Relaxed point defects in Gd5Si2BO13 (Pm)

Each is one defect in a periodic cell, named by the atoms that it adds and removes. Nearby atoms may have rearranged, and its site needn't be the most stable one. Unless it was free, the lattice is the bulk crystal's, which may come from another functional.

One O vacancy (B6Gd30O77Si12, net moment 42 μB), relaxed in r2SCAN:
125
Lattice="-9.2493 -6.8741 -0.0026 4.6049 -6.8741 -8.0562 0 -20.6223 0" pbc="T T T"
O -2.411 -30.944 -8.054
O -2.447 -27.523 -7.965
Gd 4.591 -27.482 -8.047
Gd -4.632 -20.721 -8.05
O -2.433 -20.681 -7.984
Gd 4.589 -20.644 -8.033
O -2.41 -17.183 -8.047
O -2.445 -13.751 -7.971
B 3.226 -24.069 -7.735
B 3.234 -17.216 -7.742
B 3.234 -10.242 -7.743
O 3.999 -25.292 -7.319
O 3.995 -22.85 -7.305
O 3.988 -18.442 -7.308
O 4.021 -16.005 -7.326
O 3.966 -9.049 -7.285
O 1.933 -24.075 -6.987
O 1.939 -17.195 -6.997
O 1.963 -10.332 -7.004
O 1.25 -27.517 -6.653
O 1.257 -20.653 -6.653
O 1.23 -13.779 -6.645
Gd -3.598 -30.948 -6.182
Gd -3.588 -24.091 -6.181
Gd -3.609 -17.184 -6.205
Gd -1.28 -20.639 -6.058
Gd -1.285 -13.771 -6.053
Gd -1.284 -27.514 -6.049
O -0.394 -25.372 -5.978
O -0.397 -22.787 -5.968
O -0.379 -18.5 -5.977
O -0.387 -15.913 -5.969
O -0.381 -11.621 -5.985
O -0.386 -9.036 -5.984
O -5.499 -27.52 -5.362
O -5.498 -20.642 -5.424
Gd 2.174 -18.916 -5.351
O -5.503 -13.751 -5.357
Gd 2.15 -12.043 -5.352
Gd 2.16 -25.788 -5.34
Gd 2.169 -22.368 -5.321
O -3.179 -19.334 -5.293
Gd 2.166 -15.491 -5.326
Gd 2.18 -8.616 -5.329
O -3.168 -28.828 -5.207
O -3.171 -26.218 -5.249
O -3.171 -21.948 -5.227
O -3.175 -15.066 -5.219
O -3.165 -12.455 -5.235
Si -0.435 -24.083 -4.993
Si -0.427 -17.209 -4.996
Si -0.429 -10.328 -5.005
O -5.471 -24.083 -4.786
Si -4.015 -20.63 -4.769
O -5.472 -17.24 -4.801
O -5.476 -10.348 -4.782
Si -4.008 -27.514 -4.733
Si -4.009 -13.754 -4.737
O 0.968 -24.086 -4.183
O 0.98 -17.209 -4.19
O 0.973 -10.325 -4.193
O -1.685 -24.09 -3.99
O -1.67 -17.209 -3.988
O -1.679 -10.332 -4.006
O 1.329 -20.629 -3.858
O 1.34 -13.773 -3.851
O 1.324 -6.88 -3.853
O -1.14 -20.626 -3.7
O -1.128 -13.764 -3.694
O -1.142 -6.884 -3.686
Si -5.478 -24.076 -3.161
Si -5.48 -17.21 -3.175
Si -5.487 -10.329 -3.157
O -4.005 -27.501 -3.112
O -4.025 -20.608 -3.146
O -4.004 -13.748 -3.115
B 0.167 -20.632 -2.964
B 0.175 -13.769 -2.959
B 0.164 -6.891 -2.959
O -6.34 -15.891 -2.78
O -6.349 -9.015 -2.759
O -6.347 -25.372 -2.721
O -6.347 -22.77 -2.746
O -6.359 -18.493 -2.72
O -6.358 -11.62 -2.71
Gd -2.314 -22.335 -2.585
Gd -2.311 -18.92 -2.555
Gd -2.31 -15.474 -2.566
Gd -2.302 -12.055 -2.565
Gd -2.311 -8.605 -2.574
O -4.004 -24.072 -2.503
O -4.007 -17.205 -2.516
O -4.01 -10.329 -2.501
Gd -2.304 -5.179 -2.518
O 0.14 -21.842 -2.058
O 0.139 -19.414 -2.059
O 0.145 -14.983 -2.055
O 0.154 -12.557 -2.053
O 0.144 -8.12 -2.069
O 0.134 -5.692 -2.033
Gd -6.164 -27.514 -1.931
Gd -6.168 -20.635 -1.926
Gd -6.154 -13.765 -1.94
Gd 0.93 -17.199 -1.78
Gd 0.935 -10.34 -1.784
Gd 0.911 -3.468 -1.758
O -1.559 -17.193 -1.152
O -1.548 -10.339 -1.161
O -1.54 -3.418 -1.148
O -2.131 -20.635 -0.965
O -2.124 -13.761 -0.96
O -2.118 -6.925 -0.939
O -4.365 -21.936 -0.717
O -4.367 -19.341 -0.703
O -4.35 -15.074 -0.717
O -4.373 -12.476 -0.691
O -4.384 -8.184 -0.703
O -4.327 -5.584 -0.711
Si -3.556 -20.641 -0.197
Si -3.552 -13.773 -0.197
Si -3.553 -6.901 -0.191
Gd -4.785 -24.074 -0.021
O -7.016 -17.206 -0.002
Gd -4.781 -17.204 -0.013
Gd -4.781 -10.33 -0.012
